Relaxed point defects in Cu3PSSe3 (Pmn21)

Each is one defect in a periodic cell, named by the atoms that it adds and removes. Nearby atoms may have rearranged, and its site needn't be the most stable one. Unless it was free, the lattice is the bulk crystal's, which may come from another functional.

One S vacancy (Cu24P8S7Se24, charge -2), loosely relaxed in r2SCAN:
63
Lattice="7.5975 6.5237 -6.2979 7.5975 -6.5237 -6.2979 -7.5975 6.5237 -6.2979" pbc="T T T"
Se 5.858 4.231 -16.385
Se 9.335 4.227 -16.383
P 7.598 5.607 -15.737
Cu 3.841 5.245 -15.621
Se 7.597 5.21 -13.451
S 3.866 5.698 -13.379
Se 5.637 2.139 -13.25
Se 1.962 8.687 -13.27
Se 9.555 2.137 -13.248
Se 2.026 2.273 -13.214
P 3.821 7.603 -12.556
P 3.804 1.043 -12.508
P 11.392 1.045 -12.509
Cu 5.527 4.458 -12.484
Cu 9.667 4.453 -12.485
Cu 2.1 4.632 -12.516
Cu 7.594 0.964 -12.35
Cu 0.001 7.494 -12.356
Cu 1.969 10.976 -12.446
Se 3.743 0.925 -10.252
Se 11.445 0.929 -10.251
Se 3.899 7.921 -10.271
Se -2.17 4.557 -10.166
Se 2.168 4.557 -10.165
Se 5.823 -2.241 -10.107
Se 9.372 -2.235 -10.104
S 7.591 0.946 -10.086
Se 5.421 4.325 -10.119
Se 9.766 4.322 -10.118
S 0.001 7.335 -10.095
P 7.596 5.115 -9.57
P -0.001 5.303 -9.488
P 7.596 -1.03 -9.366
Cu 5.68 2.029 -9.367
Cu 9.501 2.025 -9.372
Cu 3.757 -1.285 -9.324
Cu -1.787 8.429 -9.323
Cu 1.791 8.423 -9.32
Cu -2.443 2.497 -9.215
Cu 2.444 2.498 -9.217
Cu -3.873 5.854 -9.158
Cu 3.867 5.859 -9.156
Se 0 5.332 -7.16
Se 7.597 5.28 -7.242
Cu 7.6 -5.414 -7.135
Se 7.596 -1.203 -7.091
S 3.727 -0.825 -7.082
Se -1.941 2.206 -6.986
Se 1.94 2.209 -6.986
Se 5.632 2.161 -6.968
Se 5.576 -4.251 -6.914
S -3.847 5.641 -6.947
S 3.847 5.643 -6.945
P 3.774 1.078 -6.256
Cu 5.493 -1.89 -6.22
Cu -0.001 0.879 -6.238
Cu -2.013 4.501 -6.189
Cu 2.013 4.503 -6.185
Cu 5.629 4.452 -6.15
S 0 0.644 -3.965
Se 3.699 1.396 -3.97
Cu -1.52 1.916 -2.944
Cu 1.522 1.918 -2.946

One Se vacancy (Cu24P8S8Se23, charge -2), loosely relaxed in r2SCAN:
63
Lattice="7.5975 6.5237 -6.2979 7.5975 -6.5237 -6.2979 -7.5975 6.5237 -6.2979" pbc="T T T"
Se 5.434 4.377 -16.41
Se 9.696 4.4 -16.415
P 7.532 5.241 -15.789
Cu 3.694 5.71 -15.444
Se 7.632 5.361 -13.463
Cu 2.112 4.468 -13.371
Se 1.89 2.149 -13.296
Se 5.617 2.19 -13.301
Se 9.531 2.2 -13.281
Se 1.953 8.672 -13.266
S 3.932 5.661 -13.226
P 3.783 1.096 -12.582
P 11.372 1.114 -12.535
Cu 5.706 4.445 -12.468
Cu 9.627 4.492 -12.492
P 3.8 7.604 -12.524
Cu 2.105 10.996 -12.487
Cu -0.065 0.967 -12.356
Cu 7.582 0.953 -12.436
Cu -0.032 7.509 -12.344
Se 11.396 1.298 -10.258
Se 3.807 1.466 -10.307
Se 3.631 7.604 -10.269
Se 9.69 -2.183 -10.184
S 7.575 0.802 -10.18
Se 5.375 -2.12 -10.107
S -0.063 0.765 -10.111
Se -1.749 4.347 -10.108
Se 5.865 4.285 -10.105
Se 9.455 4.317 -10.101
S -0.101 7.46 -10.09
P 7.513 -1.238 -9.536
P 0.219 5.416 -9.492
P 7.649 5.475 -9.368
Cu -1.893 8.627 -9.389
Cu 1.657 8.672 -9.38
Cu 5.901 1.958 -9.279
Cu 9.31 1.954 -9.337
Cu -1.721 2.051 -9.332
Cu -3.737 5.422 -9.314
Cu 3.717 -0.643 -9.191
Cu 1.832 1.321 -9.153
Cu 4.379 5.773 -9.111
Se 7.559 -1.143 -7.212
Se -0.008 5.322 -7.175
Se 7.637 5.323 -7.089
Se 5.622 -4.339 -6.986
S 3.826 -0.855 -6.958
Se -1.971 2.213 -6.95
Se 1.952 2.166 -6.986
S -3.789 5.696 -7.049
S 3.812 5.691 -6.995
Se 5.618 2.186 -6.94
Cu 2.032 4.497 -6.28
Cu 5.61 -2.052 -6.177
P 3.786 1.07 -6.192
Cu -2.059 4.531 -6.175
Cu 5.561 4.504 -6.181
Cu -0.044 0.994 -6.078
Se 3.732 1.08 -3.956
S -0.081 0.927 -3.816
Cu -1.959 2.062 -3.09
Cu 1.722 2.083 -3.111

One Cu vacancy (Cu23P8S8Se24, charge -1), relaxed in r2SCAN:
63
Lattice="7.5975 6.5237 -6.2979 7.5975 -6.5237 -6.2979 -7.5975 6.5237 -6.2979" pbc="T T T"
Se 5.77 4.345 -16.433
Se 9.427 4.343 -16.431
P 7.6 5.484 -15.689
Cu 3.801 5.527 -15.57
Se 7.598 5.355 -13.422
Se 1.977 2.134 -13.269
Se 5.673 2.186 -13.273
Se 9.527 2.187 -13.274
S 3.787 5.667 -13.301
Se 1.951 8.733 -13.276
P 3.8 1.109 -12.579
P 11.397 1.106 -12.578
P 3.792 7.609 -12.551
Cu 2.046 4.423 -12.538
Cu 5.564 4.499 -12.501
Cu 9.632 4.496 -12.501
Cu 1.948 11.048 -12.531
Cu 7.599 1.002 -12.404
Cu -0.001 7.525 -12.424
Se 3.81 1.18 -10.299
Se 11.388 1.18 -10.3
Se 3.793 7.681 -10.285
S 0.001 0.827 -10.188
S 0 7.381 -10.156
Se 5.762 -2.195 -10.129
Se 9.434 -2.192 -10.129
S 7.599 0.852 -10.14
Se -1.834 4.327 -10.144
Se 1.835 4.327 -10.143
Se 5.767 4.334 -10.12
Se 9.431 4.335 -10.119
P 7.598 -1.091 -9.395
Cu -1.751 2.009 -9.381
Cu 1.753 2.008 -9.382
Cu 5.829 2.028 -9.356
Cu 9.37 2.027 -9.356
P 0.001 5.438 -9.41
P 7.599 5.451 -9.357
Cu -1.765 8.567 -9.363
Cu 1.768 8.562 -9.363
Cu 3.798 -0.998 -9.273
Cu -3.792 5.503 -9.249
Cu 3.795 5.502 -9.249
Se 7.6 5.546 -7.151
Se 7.599 -1.189 -7.13
Se 0.001 5.346 -7.141
Se 5.618 -4.386 -6.969
S 3.81 -0.858 -7.004
Se -1.967 2.188 -6.992
Se 1.971 2.188 -6.994
Se 5.644 2.21 -6.978
S -3.803 5.667 -6.986
S 3.805 5.665 -6.986
P 3.808 1.083 -6.252
Cu 5.551 -2.096 -6.241
Cu -2.03 4.498 -6.209
Cu 2.033 4.496 -6.21
Cu 5.655 4.526 -6.234
Cu 0.002 1.015 -6.109
Se 3.807 1.159 -3.986
S 0.001 0.866 -3.852
Cu -1.782 2.021 -3.046
Cu 1.782 2.022 -3.049

One P vacancy (Cu24P7S8Se24, charge -5, atomic moments summing to 1.6 μB), loosely relaxed in r2SCAN:
63
Lattice="7.5975 6.5237 -6.2979 7.5975 -6.5237 -6.2979 -7.5975 6.5237 -6.2979" pbc="T T T"
Se 9.753 4.405 -16.45
Se 5.44 4.407 -16.447
P 7.598 5.32 -15.809
Cu 3.759 5.728 -15.454
Se 7.602 5.387 -13.461
Se 5.657 2.132 -13.311
Se 9.539 2.128 -13.313
Se 1.95 2.154 -13.311
Se 2.002 8.671 -13.303
S 3.794 5.62 -13.242
P 3.807 1.057 -12.579
P 11.39 1.055 -12.58
Cu 5.624 4.43 -12.533
Cu 9.577 4.422 -12.53
P 3.844 7.57 -12.519
Cu 2.109 10.986 -12.527
Cu 7.599 0.643 -12.387
Cu 0 0.97 -12.365
Cu 2.004 4.432 -12.428
Cu 0.002 7.606 -12.332
Se 3.772 1.266 -10.266
Se 11.426 1.269 -10.267
Se 3.786 7.611 -10.268
Se 5.584 -2.138 -10.074
Se 9.61 -2.138 -10.072
S 7.595 0.829 -10.128
S 0 0.858 -10.104
Se 1.825 4.348 -10.119
Se 5.773 4.329 -10.127
Se 9.423 4.327 -10.124
Se -1.826 4.351 -10.12
S 0 7.535 -10.142
Cu -1.729 8.683 -9.456
Cu 1.731 8.682 -9.456
P 7.598 -1.168 -9.383
Cu 5.83 1.991 -9.372
Cu 9.364 1.984 -9.376
Cu -1.709 2.134 -9.358
Cu 1.713 2.131 -9.361
P 7.598 5.462 -9.393
Cu -3.763 5.382 -9.347
Cu 3.761 5.38 -9.348
Cu 3.835 -0.799 -9.157
Se 0.002 5.206 -7.337
Se 7.6 -1.139 -7.093
Se 7.598 5.303 -7.099
S -3.748 5.655 -7.053
S 3.749 5.653 -7.054
Se 5.647 -4.371 -7.011
Se 5.596 2.149 -7.001
S 3.804 -0.904 -6.944
Se -1.949 2.262 -6.941
Se 1.949 2.262 -6.943
P 3.754 1.047 -6.221
Cu 5.49 4.467 -6.224
Cu 5.596 -2.089 -6.131
Cu 0 1.044 -6.135
Cu -1.883 4.636 -6.132
Cu 1.885 4.633 -6.131
Se 3.813 1.088 -3.969
S -0.002 0.907 -3.845
Cu -1.817 2.072 -3.111
Cu 1.815 2.068 -3.114

One P vacancy (Cu24P7S8Se24, charge -6, atomic moments summing to 0.8 μB), loosely relaxed in r2SCAN:
63
Lattice="7.5975 6.5237 -6.2979 7.5975 -6.5237 -6.2979 -7.5975 6.5237 -6.2979" pbc="T T T"
Se 5.383 4.427 -16.436
Se 9.812 4.426 -16.436
P 7.598 5.286 -15.846
Cu 3.762 5.825 -15.443
Se 7.602 5.373 -13.489
Se 1.951 2.143 -13.313
Se 5.667 2.115 -13.335
Se 9.528 2.107 -13.343
Se 1.995 8.682 -13.285
S 3.796 5.615 -13.238
P 3.815 1.036 -12.585
P 11.382 1.032 -12.585
Cu 5.624 4.404 -12.544
Cu 9.576 4.39 -12.547
P 3.841 7.566 -12.516
Cu 2.117 11.021 -12.507
Cu 7.599 0.629 -12.4
Cu -0.001 0.947 -12.37
Cu 1.999 4.43 -12.425
Cu 0.003 7.652 -12.298
Se 3.761 1.342 -10.266
Se 11.44 1.344 -10.268
Se 3.778 7.604 -10.27
S -0.002 0.834 -10.102
S 7.598 0.797 -10.132
Se 5.786 4.309 -10.129
Se 9.41 4.306 -10.13
Se -1.783 4.354 -10.118
Se 1.783 4.351 -10.119
S -0.003 7.508 -10.116
Se 5.524 -2.119 -10.05
Se 9.67 -2.119 -10.049
Cu -1.714 8.707 -9.478
Cu 1.711 8.705 -9.485
P 7.599 -1.209 -9.386
Cu -3.752 5.353 -9.39
Cu 3.75 5.352 -9.389
P 7.6 5.481 -9.407
Cu 5.836 1.928 -9.342
Cu 9.365 1.921 -9.344
Cu -1.67 2.145 -9.341
Cu 1.672 2.14 -9.347
Cu 3.835 -0.701 -9.145
Se 0.002 5.145 -7.281
Se 7.598 -1.132 -7.086
Se 7.598 5.281 -7.068
S -3.749 5.64 -7.102
S 3.75 5.636 -7.102
Se 5.645 -4.383 -7.014
Se 5.602 2.156 -6.984
S 3.801 -0.911 -6.94
Se -1.952 2.274 -6.929
Se 1.952 2.273 -6.934
Cu 0.001 1.041 -6.169
P 3.757 1.041 -6.22
Cu 5.483 4.498 -6.209
Cu 5.599 -2.094 -6.127
Cu -1.923 4.66 -6.097
Cu 1.925 4.655 -6.098
Se 3.82 1.082 -3.972
S -0.002 0.936 -3.882
Cu -1.822 2.075 -3.112
Cu 1.82 2.073 -3.115

One interstitial S atom (Cu24P8S9Se24, charge -2), loosely relaxed in r2SCAN:
65
Lattice="7.5975 6.5237 -6.2979 7.5975 -6.5237 -6.2979 -7.5975 6.5237 -6.2979" pbc="T T T"
Se 9.724 4.372 -16.425
Se 5.306 4.536 -16.447
P 7.547 5.248 -15.827
Cu 3.654 5.912 -15.475
Se 7.624 5.348 -13.492
Se 1.939 2.075 -13.382
Se 9.56 2.218 -13.297
S 3.834 5.702 -13.271
Se 5.602 2.232 -13.242
Se 1.952 8.691 -13.215
P 3.801 1.049 -12.559
P 11.409 1.137 -12.578
Cu 2.194 4.278 -12.586
Cu 5.63 4.545 -12.518
Cu 9.606 4.491 -12.488
P 3.803 7.617 -12.475
Cu 2.071 11.011 -12.489
Cu -0.007 0.993 -12.377
Cu 7.598 1.001 -12.44
Cu -0.062 7.544 -12.287
S 1.255 5.53 -10.739
Se 4.021 1.14 -10.27
Se 11.437 1.449 -10.289
Se 9.659 -2.089 -10.165
S 7.636 0.819 -10.184
Se 3.793 7.624 -10.209
Se 5.543 -2.147 -10.132
S 0.032 0.79 -10.127
Se 2.499 3.783 -10.128
Se 5.936 4.348 -10.143
Se 9.457 4.307 -10.099
Se -1.879 4.381 -10.098
S -0.287 7.883 -10.022
P 7.561 -1.2 -9.531
P 7.684 5.483 -9.357
P -0.283 5.845 -9.413
Cu 1.754 8.66 -9.386
Cu 1.926 1.557 -9.275
Cu 9.351 1.924 -9.273
Cu -1.671 1.991 -9.316
Cu 6.02 2.074 -9.305
Cu -3.832 5.44 -9.266
Cu 4.018 5.43 -9.263
Cu -2.141 8.867 -9.302
Cu 3.777 -0.873 -9.111
Se 7.68 -1.16 -7.239
Se 0.04 5.378 -7.186
Se 7.601 5.327 -7.078
S 3.783 5.731 -7.063
Se 5.664 -4.301 -6.994
Se 1.945 2.108 -6.969
Se 5.614 2.201 -6.961
S -3.773 5.649 -7.027
S 3.838 -0.888 -6.904
Se -1.958 2.198 -6.95
Cu 2.098 4.454 -6.251
Cu 5.702 -1.987 -6.194
P 3.796 1.062 -6.204
Cu -1.988 4.527 -6.219
Cu 5.488 4.525 -6.21
Cu -0.045 0.959 -6.066
Se 3.711 1.078 -3.962
S -0.019 0.921 -3.819
Cu 1.743 2.162 -3.189
Cu -1.816 2.098 -3.083

One interstitial Se atom (Cu24P8S8Se25, charge -2), relaxed in r2SCAN:
65
Lattice="7.5975 6.5237 -6.2979 7.5975 -6.5237 -6.2979 -7.5975 6.5237 -6.2979" pbc="T T T"
Se 9.727 4.37 -16.424
Se 5.273 4.549 -16.447
P 7.541 5.238 -15.845
Cu 3.629 5.913 -15.48
Se 7.62 5.331 -13.51
Se 1.933 2.04 -13.389
Se 9.57 2.222 -13.288
S 3.847 5.717 -13.278
Se 5.586 2.234 -13.236
Se 1.944 8.694 -13.214
P 11.413 1.131 -12.573
Cu 2.234 4.236 -12.644
P 3.8 1.026 -12.545
Cu 9.6 4.499 -12.489
Cu 5.629 4.551 -12.51
P 3.812 7.636 -12.479
Cu 2.062 11.012 -12.484
Cu -0.005 0.96 -12.369
Cu 7.59 1.028 -12.446
Cu -0.066 7.562 -12.248
Se 1.3 5.632 -10.814
Se 4.032 1.087 -10.262
Se 11.434 1.453 -10.287
Se 9.622 -2.079 -10.175
S 7.63 0.838 -10.191
Se 3.835 7.654 -10.209
Se 5.59 -2.156 -10.145
S 0.034 0.79 -10.12
Se 2.559 3.747 -10.14
Se 9.456 4.295 -10.098
Se -1.905 4.379 -10.095
Se 5.939 4.357 -10.136
S -0.302 7.921 -9.975
P 7.554 -1.172 -9.537
P 7.696 5.477 -9.355
P -0.349 5.867 -9.353
Cu 1.767 8.663 -9.374
Cu 1.93 1.561 -9.282
Cu 9.348 1.927 -9.267
Cu -1.673 1.989 -9.321
Cu 6.003 2.076 -9.303
Cu -3.848 5.447 -9.272
Cu 4.02 5.45 -9.268
Cu -2.172 8.9 -9.292
Cu 3.815 -0.932 -9.11
Se 7.688 -1.148 -7.256
Se 0.015 5.386 -7.152
Se 7.586 5.3 -7.076
S 3.775 5.73 -7.073
Se 5.677 -4.303 -6.97
Se 1.945 2.105 -6.976
Se -1.937 2.182 -6.956
Se 5.614 2.196 -6.961
S -3.777 5.635 -7.035
S 3.836 -0.893 -6.902
Cu 2.1 4.451 -6.257
Cu 5.709 -1.991 -6.192
P 3.798 1.061 -6.207
Cu -2.004 4.501 -6.223
Cu 5.463 4.509 -6.203
Cu -0.023 0.929 -6.08
Se 3.7 1.084 -3.965
S -0.015 0.91 -3.828
Cu 1.725 2.177 -3.202
Cu -1.772 2.115 -3.056

One interstitial Cu atom (Cu25P8S8Se24, charge +1), relaxed in r2SCAN:
65
Lattice="7.5975 6.5237 -6.2979 7.5975 -6.5237 -6.2979 -7.5975 6.5237 -6.2979" pbc="T T T"
Se 5.752 4.335 -16.422
Se 9.444 4.335 -16.421
P 7.599 5.404 -15.692
Cu 3.794 5.541 -15.558
Se 7.598 5.342 -13.437
Se 1.979 2.195 -13.321
Se 5.636 2.192 -13.271
Se 9.561 2.195 -13.271
S 3.8 5.665 -13.295
Se 1.961 8.722 -13.274
P 3.803 7.613 -12.566
Cu 0.002 1.007 -12.499
P 3.813 1.079 -12.538
P 11.385 1.08 -12.537
Cu 2.006 4.499 -12.5
Cu 5.57 4.499 -12.505
Cu 9.626 4.501 -12.505
Cu 2.021 11.024 -12.497
Cu 7.599 1.021 -12.397
Cu 0 7.542 -12.402
Cu -0.011 3.235 -11.374
Se 3.78 1.2 -10.281
Se 11.416 1.197 -10.28
Se 3.809 7.729 -10.301
S 0.001 0.827 -10.194
Se 5.756 -2.167 -10.139
Se 9.44 -2.166 -10.139
S 7.597 0.885 -10.14
Se 5.767 4.329 -10.134
Se 9.428 4.331 -10.133
Se -1.855 4.403 -10.092
Se 1.849 4.403 -10.093
S -0.001 7.447 -10.138
P 7.599 -1.063 -9.432
Cu -1.705 2.069 -9.406
Cu 1.706 2.069 -9.404
P 7.598 5.447 -9.417
Cu 3.807 -0.979 -9.264
Cu 5.813 2.029 -9.346
Cu 9.381 2.028 -9.347
P -0.001 5.542 -9.349
Cu -1.793 8.565 -9.345
Cu 1.792 8.562 -9.347
Cu -3.946 5.619 -9.231
Cu 3.948 5.62 -9.232
Se 7.599 -1.141 -7.159
Se 7.598 5.336 -7.153
Se 0.004 5.377 -7.107
Se 5.622 -4.33 -7.02
S 3.798 -0.857 -7
Se -1.957 2.193 -6.999
Se 1.959 2.193 -7
Se 5.638 2.197 -6.975
S -3.804 5.663 -6.99
S 3.808 5.665 -6.991
P 3.797 1.089 -6.267
Cu 5.592 -2.017 -6.203
Cu -2.027 4.493 -6.216
Cu 2.035 4.49 -6.216
Cu 5.578 4.5 -6.2
Cu 0.001 1.008 -6.143
Se 3.79 1.206 -4.003
S 0 0.86 -3.876
Cu -1.748 2.056 -3.103
Cu 1.749 2.055 -3.106

One interstitial P atom (Cu24P9S8Se24, charge +3), loosely relaxed in r2SCAN:
65
Lattice="7.5975 6.5237 -6.2979 7.5975 -6.5237 -6.2979 -7.5975 6.5237 -6.2979" pbc="T T T"
Se 5.755 4.304 -16.395
Se 9.458 4.313 -16.411
P 7.615 5.315 -15.631
Cu 3.808 5.519 -15.548
Se 2.034 2.18 -13.395
Se 7.616 5.291 -13.393
Se 5.646 2.163 -13.262
Se 9.525 2.174 -13.27
S 3.816 5.636 -13.291
Se 1.956 8.698 -13.291
P 3.778 7.6 -12.55
P 3.918 0.979 -12.474
P 11.335 1.054 -12.523
Cu 5.581 4.469 -12.492
Cu 9.655 4.479 -12.495
Cu 2.003 4.576 -12.47
Cu 2.037 10.99 -12.495
Cu 7.609 1.018 -12.4
Cu -0.024 7.622 -12.398
P 0.565 2.984 -11.661
Se 3.778 1.154 -10.254
Se 11.4 1.167 -10.27
Se 3.735 7.74 -10.294
Se 9.466 -2.155 -10.156
Se 5.757 -2.207 -10.11
S -0.058 0.741 -10.132
S 7.579 0.872 -10.149
Se -1.804 4.338 -10.083
Se 5.831 4.3 -10.125
Se 9.483 4.316 -10.114
S -0.052 7.419 -10.14
Se 2.069 4.555 -10.021
Cu 1.618 2.202 -9.635
P 7.602 -1.073 -9.455
Cu -1.759 2.022 -9.353
Cu 9.366 2.01 -9.377
P 7.65 5.422 -9.41
Cu 5.804 2.009 -9.328
P -0.012 5.526 -9.342
Cu -1.825 8.557 -9.342
Cu 1.698 8.565 -9.343
Cu 3.805 -1.018 -9.229
Cu -3.831 5.545 -9.222
Cu 4.127 5.69 -9.172
Se 7.585 -1.044 -7.183
Se 5.516 -4.335 -7.052
Se 1.944 2.145 -7.088
Se 0.014 5.349 -7.104
Se 7.621 5.324 -7.127
S 3.842 -0.899 -6.97
Se -1.969 2.139 -6.979
Se 5.604 2.201 -6.971
S -3.764 5.597 -6.972
S 3.825 5.634 -6.952
P 3.786 1.055 -6.278
Cu 2.039 4.417 -6.259
Cu 7.469 -5.537 -6.204
Cu 5.663 -2.061 -6.171
Cu 0.022 0.987 -6.173
Cu -1.994 4.422 -6.184
Cu 5.601 4.473 -6.16
Se 3.778 1.161 -3.998
S -0.04 0.831 -3.895
Cu 1.696 2.079 -3.271
Cu -1.798 1.989 -3.11

One interstitial P atom (Cu24P9S8Se24, charge +1), loosely relaxed in r2SCAN:
65
Lattice="7.5975 6.5237 -6.2979 7.5975 -6.5237 -6.2979 -7.5975 6.5237 -6.2979" pbc="T T T"
Se 5.673 4.454 -16.483
Se 9.364 4.283 -16.448
P 7.549 5.429 -15.719
Cu 3.731 5.618 -15.586
Se 7.573 5.317 -13.462
Se 1.909 2.111 -13.337
Se 9.52 2.153 -13.319
S 3.794 5.674 -13.328
Se 1.937 8.702 -13.283
Se 5.58 2.208 -13.206
P 11.368 1.097 -12.571
P 3.792 7.621 -12.596
P 3.781 1.023 -12.541
Cu 1.968 4.362 -12.499
Cu 9.598 4.449 -12.54
Cu 5.548 4.533 -12.493
Cu 2.025 10.993 -12.52
Cu -0.034 0.969 -12.432
Cu 7.553 0.973 -12.424
Cu -0.056 7.57 -12.342
P 1.656 5.678 -10.6
Se 3.927 0.91 -10.288
Se 11.402 1.251 -10.312
Se 3.918 7.916 -10.299
Se 9.434 -2.148 -10.173
S 0.009 0.856 -10.168
S 7.589 0.901 -10.156
Se 2.627 3.738 -10.225
Se 9.455 4.321 -10.151
Se -1.866 4.373 -10.156
Se 5.799 -2.197 -10.138
Se 5.777 4.418 -10.115
S -0.311 7.724 -10.083
P 7.6 -1.043 -9.437
Cu 9.362 2.029 -9.355
Cu -1.736 2.061 -9.386
Cu 5.807 2.102 -9.389
P 7.649 5.439 -9.418
P -0.208 5.72 -9.441
Cu 3.704 5.73 -9.351
Cu 1.737 8.426 -9.412
Cu 1.882 1.654 -9.283
Cu -3.818 5.503 -9.27
Cu -2.076 8.775 -9.256
Cu 3.733 -1.198 -9.225
Se 7.608 5.332 -7.156
Se -0.016 5.359 -7.212
Se 7.583 -1.145 -7.143
Se 5.618 -4.324 -6.963
S 3.776 -0.883 -6.982
Se 1.925 2.149 -6.973
Se -1.97 2.198 -7.014
Se 5.589 2.2 -7.003
S -3.801 5.625 -7.019
S 3.783 5.685 -7.047
P 3.779 1.07 -6.251
Cu 2.028 4.487 -6.284
Cu 5.555 4.51 -6.272
Cu 5.561 -2.019 -6.217
Cu -2.009 4.497 -6.211
Cu -0.052 0.964 -6.149
Se 3.716 1.148 -3.99
S 0.008 0.846 -3.894
Cu 1.711 2.089 -3.122
Cu -1.618 2.079 -2.999

S in place of one Cu atom (Cu23P8S9Se24, charge +1), loosely relaxed in r2SCAN:
64
Lattice="7.5975 6.5237 -6.2979 7.5975 -6.5237 -6.2979 -7.5975 6.5237 -6.2979" pbc="T T T"
Se 5.753 4.341 -16.466
Se 9.439 4.344 -16.464
P 7.595 5.305 -15.62
Cu 3.786 5.506 -15.566
Se 2.141 2.247 -13.394
Se 7.598 5.3 -13.391
Se 5.705 2.149 -13.301
Se 9.494 2.147 -13.305
S 3.815 5.672 -13.314
Se 1.942 8.712 -13.305
P 3.849 1.067 -12.598
P 11.353 1.069 -12.599
Cu 2.06 4.478 -12.551
P 3.777 7.607 -12.554
Cu 1.935 11.009 -12.57
Cu 5.546 4.44 -12.535
Cu 9.649 4.434 -12.535
Cu 0 7.505 -12.471
Cu 7.6 0.917 -12.419
S 0.02 1.331 -11.623
Se 3.811 1.135 -10.322
Se 11.386 1.135 -10.322
Se 3.787 7.703 -10.29
Se 5.735 4.299 -10.165
Se 9.458 4.3 -10.165
Se -1.868 4.396 -10.17
Se 1.866 4.391 -10.167
S -0.001 7.391 -10.202
Se 5.765 -2.201 -10.137
Se 9.427 -2.201 -10.136
S 7.596 0.84 -10.146
S -0.018 0.998 -9.685
P 7.596 -1.098 -9.403
Cu 5.818 2.01 -9.378
Cu 9.378 2.008 -9.384
P 7.597 5.359 -9.441
P 0.001 5.455 -9.433
Cu -1.748 8.55 -9.38
Cu 1.747 8.549 -9.384
Cu 3.809 -1.017 -9.265
Cu -1.937 2.176 -9.303
Cu 1.913 2.154 -9.324
Cu -3.837 5.535 -9.262
Cu 3.835 5.533 -9.262
Se 0.001 5.287 -7.173
Se 7.6 5.498 -7.247
Se 5.469 -4.285 -7.089
Se 7.598 -1.217 -7.146
S 3.783 -0.855 -7.014
Se 1.976 2.193 -6.953
Se 5.654 2.189 -7.002
S -3.814 5.641 -7.003
S 3.813 5.642 -7.003
Se -1.974 2.193 -6.939
Cu 5.539 -2.05 -6.254
P 3.82 1.082 -6.259
Cu 5.665 4.491 -6.274
Cu -2.035 4.506 -6.204
Cu 2.035 4.503 -6.205
Cu 0.006 0.994 -6.148
Se 3.812 1.178 -3.995
S 0 0.809 -3.906
Cu -1.748 1.977 -3.104
Cu 1.75 1.974 -3.108

Se in place of one Cu atom (Cu23P8S8Se25, charge +1), loosely relaxed in r2SCAN:
64
Lattice="7.5975 6.5237 -6.2979 7.5975 -6.5237 -6.2979 -7.5975 6.5237 -6.2979" pbc="T T T"
Se 5.752 4.327 -16.465
Se 9.434 4.337 -16.461
P 7.59 5.283 -15.598
Cu 3.789 5.492 -15.571
Se 2.147 2.284 -13.396
Se 7.597 5.263 -13.365
Se 5.698 2.145 -13.306
Se 9.513 2.146 -13.31
S 3.83 5.685 -13.319
Se 1.936 8.71 -13.308
P 3.849 1.06 -12.591
P 11.358 1.055 -12.59
P 3.779 7.62 -12.555
Cu 1.914 11.003 -12.568
Cu 5.541 4.426 -12.523
Cu 9.655 4.423 -12.524
Cu 2.068 4.536 -12.539
Cu 0.002 7.495 -12.464
Cu 7.607 0.929 -12.431
Se 0.082 1.429 -11.626
Se 3.806 1.129 -10.321
Se 11.38 1.124 -10.321
Se 3.79 7.703 -10.293
S 7.593 0.84 -10.163
Se 5.732 4.29 -10.159
Se 9.458 4.293 -10.158
Se -1.874 4.403 -10.17
Se 1.877 4.401 -10.157
S -0.002 7.386 -10.196
Se 5.763 -2.204 -10.143
Se 9.426 -2.206 -10.145
S -0.051 0.915 -9.52
P 7.594 5.36 -9.454
P 7.595 -1.099 -9.419
Cu 5.819 2.004 -9.38
Cu 9.366 2.005 -9.387
Cu 1.875 2.136 -9.379
P 0 5.452 -9.43
Cu -1.754 8.54 -9.385
Cu 1.748 8.543 -9.387
Cu 3.803 -1.025 -9.27
Cu -1.952 2.181 -9.319
Cu -3.842 5.534 -9.261
Cu 3.843 5.537 -9.258
Se 7.602 5.514 -7.256
Se 7.6 -1.213 -7.161
Se 0 5.293 -7.172
Se 5.489 -4.277 -7.075
S 3.777 -0.852 -7.019
Se 1.989 2.205 -6.975
Se 5.662 2.185 -7.005
S -3.833 5.642 -7.005
S 3.826 5.636 -7.001
Se -1.983 2.211 -6.933
Cu 5.539 -2.02 -6.257
P 3.82 1.089 -6.269
Cu 5.686 4.486 -6.275
Cu 0.015 0.988 -6.175
Cu -2.046 4.523 -6.21
Cu 2.039 4.505 -6.213
Se 3.806 1.174 -4.008
S -0.002 0.805 -3.921
Cu -1.745 1.976 -3.103
Cu 1.747 1.975 -3.116
